Relaxed structures from a DFT study of interstitial H in amorphous In-Ga-Zn oxide (In:Ga:Zn = 3:1:1)

They can include metastable forms and reference structures, such as a clean host or a free molecule. Learned potentials proposed many of the starting structures, and made any amorphous part.

A periodic cell (Ga14HIn42O98Zn14, charge +1), relaxed in r2SCAN:
169
Lattice="12.9117 0 0 0 12.9117 0 0 0 12.9117" pbc="T T T"
O 2.444 5.428 0.03
O 10.684 3.062 0.163
O 12.293 5.905 0.274
O 10.092 7.928 0.288
O 2.136 8.258 0.471
O 10.917 12.756 0.689
O 8.993 5.618 0.808
O 4.892 8.82 0.829
O 8.029 12.447 0.769
In 12.017 1.722 0.931
In 6.096 11.277 0.864
Zn 8.565 9.025 1.024
In 3.697 6.915 1.109
O 0.796 0.516 1.156
O 3.827 11.487 1.168
O 12.054 9.545 1.28
In 7.066 1.49 1.435
In 3.968 0.777 1.493
In 0.925 5.23 1.484
Ga 7.159 6.03 1.496
In 12.764 11.55 1.471
O 3.032 2.775 1.719
In 9.243 3.697 1.653
In 10.911 6.463 1.698
O 5.329 5.837 1.881
Zn 0.86 8.612 1.88
O 5.799 0.094 2.283
O 7.431 7.722 2.397
O 9.291 10.222 2.382
In 9.521 12.415 2.379
O 9.002 1.685 2.513
O 5.884 2.934 2.524
O 10.902 4.545 2.542
O 0.176 6.97 2.685
O 2.797 5.845 2.805
In 4.172 4.172 2.883
O 7.837 4.818 2.87
In 5.564 8.707 2.875
O 1.113 10.41 2.856
O 6.457 10.554 2.941
Zn 2.993 11.082 2.936
O 12.264 1.803 3.122
Zn 10.989 9.628 3.053
In 1.571 2.056 3.185
O 11.42 11.737 3.186
O 2.888 0.212 3.261
O 0.816 4.106 3.287
O 3.608 9.228 3.319
O 10.172 7.453 3.381
Ga 6.722 3.847 3.972
Zn 8.115 10.278 3.953
Zn 6.266 12.316 3.996
In 11.79 3.733 4.164
In 1.344 6.09 4.333
In 8.304 7.249 4.283
O 8.309 12.233 4.31
Zn 9.158 2.081 4.396
O 3.225 2.789 4.496
In 12.184 0.099 4.614
O 11.807 9.045 4.722
O 5.2 4.601 4.768
O 7.299 2.351 4.91
Ga 11.292 7.316 4.874
In 0.729 9.933 4.895
O 5.642 8.211 5.01
O 1.114 0.969 5.133
O 12.2 5.767 5.085
In 3.343 0.761 5.318
O 9.945 3.638 5.307
O 10.453 0.951 5.426
O 7.55 5.728 5.392
O 1.72 7.923 5.401
In 3.671 8.819 5.363
O 8.213 9.076 5.437
O 5.059 12.541 5.415
O 2.566 10.661 5.563
Zn 5.707 6.335 5.731
O 12.737 11.517 5.989
O 12.43 3.086 6.168
In 3.55 4.009 6.234
O 9.995 7.213 6.214
O 1.667 5.079 6.283
In 9.184 12.464 6.265
O 3.941 6.207 6.607
Ga 0.83 1.965 6.673
Ga 7.002 2.145 6.681
In 9.049 5.084 6.654
Zn 6.583 9.06 6.826
Zn 10.553 2.477 6.931
Ga 9.572 8.927 6.919
O 10.061 10.759 6.887
In 12.613 5.06 7.037
O 2.614 2.114 7.08
O 7.548 0.369 7.241
O 5.309 1.75 7.276
In 2.163 7.08 7.427
Ga 2.503 10.661 7.426
In 5.437 12.445 7.468
O 7.972 3.396 7.561
O 6.071 7.254 7.624
O 3.372 9 7.572
O 3.267 12.308 7.696
O 10.825 4.383 7.833
O 0.125 6.923 7.838
In 11.966 10.902 7.818
O 5.861 10.481 7.938
O 4.551 4.173 8.118
O 10.008 1.069 8.219
O 8.252 9.061 8.204
O 0.301 1.283 8.32
Ga 4.801 6.01 8.413
O 0.989 10.239 8.38
O 8.733 5.773 8.627
O 11.012 8.997 8.554
In 2.248 0.791 8.886
Ga 5.02 2.595 8.919
In 7.405 7.364 9.213
In 8.047 0.719 9.341
Zn 7.406 4.261 9.275
O 3.306 6.819 9.258
Ga 10.141 4.736 9.517
Zn 4.052 8.696 9.453
In 12.183 7.475 9.641
O 5.939 12.789 9.582
In 11.548 1.039 9.689
O 11.935 11.823 9.698
O 6.125 5.676 9.785
O 3.728 1.809 9.924
O 6.672 2.477 9.876
In 9.544 9.778 9.883
In 6.367 10.739 10.041
O 8.353 11.56 10.188
O 5.853 8.722 10.335
O 11.193 3.254 10.372
O 0.702 6.058 10.492
In 0.828 10.598 10.479
O 2.185 12.377 10.518
O 10.887 6.072 10.589
O 8.667 8.056 10.691
O 8.798 4.335 10.833
O 2.619 9.249 10.77
O 9.473 1.086 10.951
In 4.437 0.206 11.164
O 12.558 8.882 11.15
In 2.273 7.08 11.333
O 12.873 1.113 11.449
In 12.399 4.664 11.551
Zn 5.394 5.557 11.589
H 0.232 2.047 11.668
Ga 9.507 2.816 11.678
O 5 11.147 11.714
Zn 6.263 2.699 11.837
In 9.079 6.444 11.849
O 10.264 10.384 11.777
O 4.729 3.826 11.897
O 4.322 7.114 11.927
In 9.405 12.209 12.119
Ga 1.424 0.107 12.228
Ga 5.98 8.311 12.231
O 2.955 1.115 12.499
O 6.908 6.66 12.547
Ga 11.356 9.124 12.538
In 2.842 3.32 12.564
O 1.109 11.178 12.581
O 5.613 1.051 12.734
O 0.674 3.287 12.697
In 3.207 10.025 12.698
O 7.194 9.703 12.781
O 7.954 2.796 12.906

A periodic cell (Ga14HIn42O98Zn14, charge +1), relaxed in HSE06:
169
Lattice="12.9117 0 0 0 12.9117 0 0 0 12.9117" pbc="T T T"
O 7.978 2.792 0.018
O 2.451 5.396 0.047
O 10.685 3.011 0.232
O 10.152 7.885 0.297
O 12.287 5.577 0.351
O 2.156 8.252 0.483
O 10.851 12.595 0.707
In 11.865 1.508 0.846
O 8.983 5.611 0.833
O 8.002 12.421 0.77
O 4.889 8.792 0.85
In 6.084 11.257 0.879
Zn 8.578 8.972 1.046
In 3.723 6.901 1.086
O 0.759 0.555 1.239
O 3.845 11.484 1.164
O 12.069 9.555 1.279
In 7.066 1.465 1.415
In 3.985 0.824 1.48
Ga 7.133 5.991 1.521
In 12.794 11.535 1.509
O 2.936 2.827 1.642
In 1.014 5.319 1.551
In 9.237 3.672 1.669
In 10.924 6.404 1.7
O 5.291 5.766 1.844
Zn 0.88 8.637 1.893
O 5.793 0.073 2.256
O 7.395 7.673 2.445
O 9.278 10.185 2.405
In 9.482 12.363 2.389
O 8.976 1.639 2.523
O 5.743 2.815 2.513
O 10.755 4.593 2.687
O 0.171 6.979 2.659
O 7.735 4.686 2.816
O 2.792 5.884 2.841
In 4.101 4.158 2.871
In 5.544 8.705 2.897
O 1.121 10.42 2.887
Zn 3.003 11.104 2.918
Zn 11 9.618 3.043
O 6.423 10.545 2.954
O 12.183 1.797 3.123
In 1.487 2.029 3.102
O 2.891 0.256 3.217
O 11.41 11.742 3.194
O 0.784 4.1 3.257
O 3.613 9.27 3.349
O 10.187 7.463 3.367
Ga 6.63 3.722 3.913
Zn 8.075 10.255 3.947
Zn 6.217 12.32 3.991
In 11.786 3.712 4.167
In 8.341 7.279 4.304
O 8.27 12.203 4.298
Zn 9.163 2.073 4.407
In 1.337 6.098 4.367
O 3.162 2.836 4.453
In 12.14 0.119 4.621
O 11.851 9.035 4.695
O 5.192 4.568 4.75
O 7.286 2.308 4.904
Ga 11.301 7.324 4.864
In 0.722 9.974 4.928
O 5.598 8.208 5.019
O 1.089 0.973 5.097
O 12.212 5.777 5.08
In 3.336 0.838 5.237
O 9.96 3.599 5.35
O 7.581 5.777 5.392
O 1.731 7.919 5.414
In 3.649 8.846 5.377
O 5.017 12.593 5.421
O 10.412 0.914 5.478
O 8.197 9.084 5.452
O 2.54 10.663 5.625
Zn 5.715 6.321 5.711
O 12.698 11.539 6
O 12.447 3.085 6.18
In 3.546 4.01 6.228
O 10.013 7.245 6.203
In 9.136 12.4 6.215
O 1.667 5.076 6.284
In 9.045 5.058 6.64
O 3.95 6.171 6.612
Ga 0.835 1.942 6.667
Ga 7.024 2.128 6.684
Zn 6.569 9.048 6.832
Ga 9.57 8.934 6.929
O 10.059 10.756 6.887
O 2.638 2.066 7.024
Zn 10.57 2.463 6.987
In 12.61 5.064 7.025
O 7.595 0.37 7.257
O 5.343 1.74 7.293
In 2.179 7.067 7.432
O 7.965 3.406 7.538
Ga 2.495 10.645 7.486
In 5.416 12.466 7.478
O 6.061 7.255 7.631
O 3.368 8.987 7.587
O 10.838 4.411 7.845
In 11.954 10.939 7.839
O 3.299 12.243 7.842
O 0.15 6.902 7.85
O 5.893 10.513 7.916
O 4.545 4.148 8.118
O 8.258 9.041 8.218
O 10.071 1.14 8.355
O 0.34 1.319 8.351
Ga 4.804 5.989 8.403
O 0.963 10.235 8.407
O 8.733 5.766 8.605
O 10.996 9.03 8.566
In 2.274 0.808 8.893
Ga 5.055 2.586 8.928
In 7.406 7.347 9.2
In 8.109 0.721 9.347
Zn 7.429 4.258 9.268
O 3.326 6.814 9.253
Ga 10.137 4.778 9.519
Zn 4.068 8.687 9.462
In 12.193 7.565 9.611
O 5.954 12.802 9.589
O 11.954 11.833 9.707
In 11.623 1.047 9.808
O 6.14 5.674 9.759
O 3.764 1.796 9.931
O 6.719 2.472 9.855
In 9.506 9.741 9.901
In 6.352 10.764 10.015
O 8.347 11.543 10.182
O 11.151 3.315 10.422
O 5.865 8.75 10.351
O 0.707 6.254 10.517
In 0.813 10.652 10.501
O 2.111 12.43 10.536
O 10.911 6.127 10.557
O 8.646 8.011 10.698
O 2.636 9.289 10.791
O 8.802 4.381 10.865
O 9.442 1.086 11.025
In 4.439 0.204 11.181
O 12.539 8.952 11.15
In 2.313 7.144 11.335
In 12.463 4.761 11.406
H 0.591 2.434 11.58
Zn 5.452 5.592 11.576
O 12.725 1.099 11.665
Ga 9.555 2.847 11.684
O 1.054 3.321 11.654
O 5.017 11.16 11.719
Zn 6.34 2.69 11.812
O 4.83 3.847 11.839
O 10.191 10.344 11.789
In 9.079 6.427 11.872
O 4.331 7.117 11.92
In 9.347 12.175 12.109
Ga 1.354 0.162 12.23
Ga 5.996 8.325 12.246
O 2.946 1.094 12.519
In 2.979 3.324 12.452
Ga 11.35 9.153 12.543
O 6.91 6.671 12.58
O 1.127 11.214 12.625
O 5.598 1.092 12.729
In 3.2 10.049 12.708
O 7.195 9.684 12.837

A periodic cell (Ga14HIn42O98Zn14, charge +1), relaxed in r2SCAN:
169
Lattice="12.9117 0 0 0 12.9117 0 0 0 12.9117" pbc="T T T"
O 7.881 2.823 0.019
O 2.431 5.444 0.033
O 10.618 3.051 0.145
O 0.631 3.424 0.074
O 12.285 6.005 0.237
O 10.062 7.955 0.273
O 2.121 8.248 0.476
In 12.127 1.754 0.689
O 8.03 12.458 0.746
O 10.922 12.763 0.682
O 8.983 5.611 0.804
O 4.873 8.783 0.844
In 6.083 11.279 0.837
Zn 8.539 9.033 1.007
In 3.689 6.893 1.116
O 0.843 0.517 1.242
O 3.821 11.465 1.169
O 12.044 9.563 1.271
In 3.937 0.742 1.473
In 7.052 1.485 1.453
In 0.876 5.217 1.471
Ga 7.161 6.01 1.49
In 12.763 11.575 1.479
O 3.072 2.745 1.728
In 9.263 3.695 1.68
In 10.898 6.495 1.671
O 5.337 5.783 1.842
Zn 0.84 8.612 1.874
O 5.781 0.077 2.262
O 9.293 10.232 2.345
In 9.536 12.436 2.345
O 7.423 7.704 2.402
O 8.976 1.687 2.536
O 10.939 4.579 2.497
O 5.927 2.916 2.593
O 0.178 6.973 2.691
O 2.836 5.846 2.818
In 4.196 4.152 2.885
O 7.863 4.832 2.903
In 5.555 8.687 2.873
O 1.105 10.405 2.856
O 6.45 10.533 2.911
Zn 2.987 11.065 2.94
Zn 10.986 9.648 3.048
O 12.246 1.809 3.133
In 1.541 2.026 3.127
O 11.401 11.74 3.196
O 2.908 0.183 3.264
O 0.863 4.113 3.294
O 3.611 9.226 3.338
O 10.172 7.461 3.369
Zn 8.113 10.228 3.897
Ga 6.759 3.852 4.023
Zn 6.222 12.259 3.957
In 11.84 3.751 4.104
In 1.371 6.095 4.317
In 8.316 7.198 4.274
O 8.266 12.205 4.261
Zn 9.181 2.077 4.41
O 3.229 2.802 4.47
In 12.181 0.127 4.601
O 11.801 9.056 4.72
O 5.219 4.614 4.774
Ga 11.312 7.318 4.845
In 0.731 9.938 4.894
O 7.355 2.385 5.011
O 5.658 8.21 5.015
O 1.139 0.96 5.122
O 12.226 5.777 5.073
In 3.374 0.787 5.266
O 10.003 3.655 5.266
O 7.575 5.689 5.427
O 1.72 7.925 5.404
In 3.677 8.801 5.375
O 8.24 9.059 5.409
O 5.093 12.568 5.414
O 10.422 0.905 5.491
O 2.572 10.645 5.577
Zn 5.73 6.337 5.738
O 12.725 11.527 5.973
O 12.533 3.128 6.123
In 3.57 4.032 6.197
O 10.018 7.195 6.197
In 9.104 12.359 6.161
O 1.695 5.097 6.292
Ga 0.911 1.985 6.644
O 3.954 6.229 6.595
In 9.101 5.076 6.672
Ga 7.11 2.124 6.783
Zn 10.751 2.531 6.775
Zn 6.608 9.042 6.809
Ga 9.595 8.902 6.91
O 10.045 10.753 6.909
O 2.701 2.096 7.045
In 12.647 5.102 7.028
O 5.411 1.711 7.341
O 7.693 0.366 7.393
In 2.172 7.084 7.428
Ga 2.505 10.641 7.437
In 5.435 12.426 7.455
O 6.082 7.239 7.621
O 3.389 8.992 7.592
O 8.131 3.325 7.682
O 3.295 12.271 7.717
O 10.872 4.428 7.827
O 0.139 6.958 7.847
In 11.973 10.902 7.803
O 5.925 10.486 7.914
O 4.595 4.168 8.069
O 8.263 9.025 8.183
O 0.37 1.337 8.303
O 10.264 1.41 8.309
Ga 4.803 6.006 8.405
O 0.987 10.237 8.384
O 8.746 5.771 8.631
O 11.012 8.997 8.55
H 9.665 2.091 8.654
In 2.285 0.778 8.859
Ga 4.99 2.605 8.924
In 7.404 7.343 9.211
Zn 7.414 4.251 9.309
O 3.297 6.779 9.258
Ga 10.171 4.752 9.524
Zn 4.006 8.652 9.488
In 7.771 0.623 9.551
O 11.947 11.871 9.649
O 5.807 12.72 9.605
In 12.186 7.468 9.655
In 11.771 1.115 9.826
O 6.118 5.652 9.785
O 3.709 1.819 9.929
O 6.615 2.473 9.927
In 9.518 9.768 9.864
In 6.304 10.673 10.055
O 8.274 11.521 10.236
O 5.822 8.671 10.327
O 11.228 3.293 10.377
O 0.685 6.016 10.496
In 0.81 10.611 10.483
O 2.176 12.387 10.51
O 10.866 6.098 10.604
O 8.631 8.069 10.697
O 8.798 4.332 10.82
O 2.582 9.228 10.774
O 9.342 1.107 10.917
O 12.555 8.887 11.149
In 4.343 0.174 11.184
In 2.235 7.059 11.359
O 12.782 1.058 11.618
In 12.379 4.641 11.6
Zn 5.365 5.547 11.586
Ga 9.405 2.812 11.707
O 10.276 10.398 11.731
O 4.949 11.109 11.715
In 9.067 6.454 11.849
Zn 6.175 2.7 11.89
O 4.662 3.832 11.902
O 4.302 7.109 11.92
In 9.441 12.223 12.114
Ga 1.36 0.139 12.209
Ga 5.95 8.282 12.238
O 2.908 1.133 12.497
O 6.898 6.645 12.537
Ga 11.347 9.136 12.53
In 2.784 3.323 12.606
O 1.115 11.187 12.584
O 5.587 1.005 12.72
In 3.169 10.011 12.707
O 7.156 9.69 12.768

A periodic cell (Ga14HIn42O98Zn14, charge +1), relaxed in HSE06:
169
Lattice="12.9117 0 0 0 12.9117 0 0 0 12.9117" pbc="T T T"
O 7.797 2.849 0.041
O 10.549 2.984 0.129
O 0.616 3.434 0.05
O 2.405 5.455 0.07
O 12.234 5.968 0.238
O 10.066 7.96 0.281
O 2.139 8.26 0.485
In 12.113 1.755 0.622
O 8.032 12.461 0.737
O 10.91 12.76 0.658
O 8.979 5.603 0.805
In 6.084 11.281 0.84
O 4.872 8.74 0.874
Zn 8.534 9.02 1.038
In 3.689 6.876 1.129
O 0.806 0.542 1.231
O 3.826 11.465 1.154
O 12.047 9.594 1.252
In 3.946 0.756 1.464
In 7.039 1.474 1.455
In 0.836 5.222 1.46
Ga 7.144 5.982 1.498
In 12.762 11.596 1.471
O 3.054 2.749 1.728
In 9.268 3.687 1.69
In 10.874 6.481 1.675
O 5.321 5.704 1.777
Zn 0.835 8.629 1.865
O 5.78 0.059 2.247
In 9.539 12.444 2.325
O 7.39 7.667 2.438
O 9.297 10.242 2.358
O 8.958 1.679 2.531
O 10.933 4.568 2.498
O 5.857 2.84 2.607
O 0.192 6.97 2.663
In 4.176 4.156 2.885
O 7.822 4.746 2.867
O 2.878 5.876 2.865
In 5.551 8.715 2.893
O 1.092 10.426 2.859
O 6.457 10.54 2.917
Zn 2.977 11.084 2.919
Zn 11.009 9.684 3.029
In 1.517 2.039 3.106
O 2.905 0.214 3.233
O 12.251 1.825 3.166
O 11.403 11.781 3.18
O 0.855 4.134 3.268
O 10.164 7.444 3.37
O 3.626 9.273 3.361
Zn 8.119 10.259 3.907
Ga 6.725 3.775 3.989
Zn 6.227 12.278 3.961
In 11.848 3.761 4.105
In 1.374 6.108 4.302
In 8.323 7.253 4.301
O 8.274 12.219 4.28
Zn 9.193 2.072 4.413
O 3.203 2.841 4.458
In 12.181 0.142 4.607
O 11.833 9.051 4.669
O 5.24 4.592 4.768
Ga 11.311 7.332 4.838
In 0.729 9.961 4.897
O 7.362 2.361 5.014
O 5.629 8.211 5.024
O 1.149 0.958 5.108
O 12.235 5.796 5.06
In 3.389 0.84 5.208
O 10.015 3.656 5.259
O 7.609 5.739 5.424
O 1.728 7.918 5.405
In 3.659 8.809 5.375
O 8.233 9.086 5.421
O 5.072 12.599 5.409
O 10.427 0.904 5.505
O 2.549 10.63 5.612
Zn 5.74 6.327 5.729
O 12.691 11.525 5.97
O 12.558 3.139 6.125
In 3.575 4.046 6.189
O 10.038 7.238 6.199
In 9.12 12.362 6.171
O 1.698 5.103 6.276
Ga 0.949 1.999 6.619
O 3.969 6.198 6.601
In 9.091 5.073 6.673
Ga 7.129 2.108 6.787
Zn 10.764 2.552 6.779
Zn 6.598 9.025 6.825
Ga 9.594 8.918 6.928
O 10.049 10.761 6.924
O 2.744 2.071 7.005
In 12.651 5.119 7.005
O 7.731 0.368 7.412
O 5.445 1.683 7.359
In 2.19 7.063 7.423
In 5.41 12.418 7.448
Ga 2.498 10.606 7.465
O 6.084 7.223 7.636
O 3.387 8.966 7.597
O 8.13 3.33 7.663
O 10.872 4.465 7.791
In 11.972 10.918 7.823
O 3.312 12.207 7.784
O 0.169 6.935 7.877
O 5.943 10.5 7.907
O 4.599 4.146 8.06
O 8.263 9.001 8.198
O 0.438 1.359 8.284
O 10.333 1.428 8.328
Ga 4.809 5.981 8.407
O 0.973 10.226 8.401
O 8.755 5.75 8.639
O 11.004 9.021 8.577
H 9.712 2.058 8.708
In 2.316 0.756 8.842
Ga 4.996 2.592 8.919
In 7.41 7.31 9.212
Zn 7.443 4.236 9.312
O 3.309 6.757 9.251
Ga 10.222 4.739 9.519
Zn 4.006 8.617 9.505
In 7.73 0.599 9.558
O 12.012 11.92 9.635
O 5.788 12.704 9.605
In 12.195 7.497 9.654
In 11.864 1.169 9.794
O 6.125 5.63 9.786
O 3.722 1.792 9.914
O 6.609 2.467 9.933
In 9.482 9.74 9.877
In 6.282 10.666 10.043
O 8.248 11.499 10.239
O 11.389 3.349 10.294
O 5.824 8.673 10.347
O 0.698 6.088 10.531
In 0.813 10.629 10.491
O 2.186 12.396 10.518
O 10.869 6.121 10.585
O 8.614 8.04 10.703
O 8.855 4.289 10.803
O 2.588 9.236 10.791
O 9.263 1.107 10.924
O 12.544 8.916 11.147
In 4.326 0.155 11.186
In 2.241 7.092 11.393
O 12.797 1.057 11.606
In 12.419 4.676 11.562
Zn 5.357 5.548 11.586
O 10.257 10.401 11.714
O 4.956 11.106 11.72
Ga 9.272 2.773 11.758
Zn 6.096 2.686 11.883
O 4.605 3.839 11.878
In 9.09 6.449 11.857
O 4.294 7.106 11.93
In 9.431 12.222 12.1
Ga 1.37 0.145 12.209
Ga 5.955 8.27 12.257
O 2.907 1.142 12.503
O 6.903 6.636 12.547
Ga 11.335 9.154 12.524
In 2.76 3.335 12.627
O 1.121 11.204 12.586
O 5.565 0.991 12.722
In 3.18 10.009 12.71
O 7.139 9.677 12.816

A periodic cell (Ga14HIn42O98Zn14, charge +1), relaxed in r2SCAN:
169
Lattice="12.9117 0 0 0 12.9117 0 0 0 12.9117" pbc="T T T"
O 2.434 5.441 0.043
O 7.809 2.877 0.077
O 10.603 3.087 0.093
O 0.642 3.395 0.052
O 12.312 5.973 0.223
O 10.116 7.963 0.223
O 2.147 8.267 0.452
In 12.078 1.734 0.589
O 4.933 8.998 0.729
O 10.874 12.758 0.681
O 9.025 5.636 0.751
O 7.954 12.48 0.794
Zn 8.603 9.073 0.949
In 6.049 11.207 0.865
In 3.652 6.904 1.128
O 3.788 11.485 1.141
O 0.798 0.546 1.212
O 12.058 9.572 1.25
In 3.873 0.699 1.454
In 6.969 1.528 1.511
In 0.868 5.155 1.478
Ga 7.224 6.178 1.471
In 12.748 11.59 1.464
In 10.925 6.497 1.637
In 9.252 3.741 1.681
O 3.015 2.681 1.752
Zn 0.847 8.602 1.847
O 5.427 6.38 2.1
O 5.715 0.108 2.307
O 9.309 10.279 2.308
O 7.618 7.85 2.354
In 9.522 12.471 2.359
O 8.933 1.739 2.515
O 5.892 3.128 2.521
O 10.941 4.58 2.503
O 0.227 6.949 2.673
O 7.858 4.962 2.847
O 2.838 5.738 2.807
In 5.568 8.542 2.802
O 1.095 10.389 2.825
O 6.373 10.478 2.912
Zn 2.985 10.988 2.885
In 4.059 4.011 3.038
Zn 10.979 9.661 3.037
In 1.46 1.936 3.104
O 12.201 1.77 3.194
O 3.595 9.123 3.236
O 11.408 11.743 3.201
O 2.816 0.131 3.254
O 0.831 4.05 3.314
O 10.224 7.47 3.335
Zn 8.081 10.212 3.823
Ga 6.748 4.02 4.001
Zn 6.204 12.213 3.956
In 11.777 3.712 4.134
In 8.358 7.206 4.245
O 8.25 12.196 4.223
In 1.367 6.049 4.317
Zn 9.127 2.097 4.404
In 12.125 0.128 4.646
O 3.183 2.699 4.579
O 11.79 9.06 4.727
O 5.153 4.622 4.805
Ga 11.321 7.315 4.83
O 7.267 2.445 4.875
In 0.717 9.939 4.856
O 5.64 8.235 5.018
O 12.214 5.765 5.054
O 1.112 0.94 5.203
In 3.294 0.622 5.278
O 9.933 3.648 5.279
O 7.518 5.692 5.349
In 3.659 8.809 5.296
O 1.717 7.906 5.383
O 8.218 9.068 5.365
O 5.075 12.52 5.414
O 10.363 0.929 5.49
O 2.573 10.663 5.494
Zn 5.679 6.372 5.731
O 12.742 11.523 5.969
O 9.971 7.189 6.139
In 9.083 12.357 6.145
O 12.384 3.086 6.17
In 3.576 4.003 6.275
O 1.656 5.018 6.278
Ga 0.915 2.141 6.565
Ga 6.995 2.156 6.636
O 3.918 6.204 6.631
In 9.024 5.083 6.655
Ga 9.543 8.909 6.845
Zn 6.556 9.065 6.795
O 10.042 10.736 6.846
Zn 10.505 2.464 6.96
In 12.589 5.094 7.007
O 7.571 0.383 7.203
O 2.599 2.193 7.187
O 5.319 1.757 7.281
In 2.167 7.107 7.423
Ga 2.5 10.669 7.365
O 3.391 9.023 7.525
In 5.453 12.461 7.459
O 7.967 3.38 7.551
O 6.076 7.239 7.609
O 3.223 12.363 7.571
O 10.796 4.412 7.766
O 0.134 6.938 7.821
In 11.959 10.837 7.759
O 5.864 10.497 7.932
O 4.593 4.184 8.134
O 8.243 9.048 8.147
O 1.004 10.212 8.321
O 10.021 1.174 8.37
Ga 4.808 6.022 8.426
O 0.295 1.64 8.467
O 11.008 8.974 8.517
O 8.745 5.756 8.642
In 2.32 0.849 8.854
H 0.16 2.509 8.906
Ga 5.08 2.611 8.924
In 7.42 7.36 9.187
In 8.065 0.743 9.319
Zn 7.448 4.269 9.278
O 3.321 6.848 9.26
Zn 4.05 8.732 9.419
Ga 10.246 4.667 9.511
In 12.196 7.468 9.636
O 11.992 11.832 9.582
O 5.95 12.817 9.562
O 6.141 5.682 9.796
In 9.542 9.786 9.829
In 11.462 0.986 9.897
O 3.777 1.84 9.928
O 6.691 2.503 9.921
In 6.371 10.758 10.04
O 11.542 3.338 10.165
O 8.358 11.569 10.155
O 5.848 8.734 10.305
In 0.822 10.623 10.426
O 2.142 12.423 10.42
O 0.729 6.063 10.479
O 10.893 6.074 10.565
O 8.668 8.078 10.658
O 2.615 9.271 10.729
O 8.889 4.24 10.776
O 9.399 1.084 11.038
O 12.582 8.9 11.112
In 4.436 0.234 11.165
In 2.281 7.095 11.333
O 12.713 1.01 11.561
In 12.449 4.647 11.557
Zn 5.383 5.587 11.576
O 10.311 10.422 11.698
O 4.978 11.185 11.673
Ga 9.26 2.766 11.807
In 9.133 6.469 11.799
Zn 6.158 2.719 11.858
O 4.677 3.886 11.96
O 4.324 7.132 11.967
Ga 1.337 0.151 12.135
Ga 5.991 8.354 12.198
In 9.315 12.149 12.16
O 2.886 1.131 12.444
O 6.923 6.693 12.528
Ga 11.383 9.163 12.496
O 1.12 11.213 12.537
In 2.803 3.319 12.627
In 3.192 10.039 12.649
O 7.256 9.765 12.673
O 5.541 1.089 12.768
